Relaxed crystal structures

Dy3Ga5O12 (Ia-3d), relaxed in HSE06:
{"group": "Ia-3d", "cell": {"a": 12.272}, "sites": [["Dy", "24c", 0.125, 0, 0.25], ["Ga", "16a", 0, 0, 0], ["Ga", "24d", 0.375, 0, 0.25], ["O", "96h", 0.0274, 0.0553, 0.6501]]}
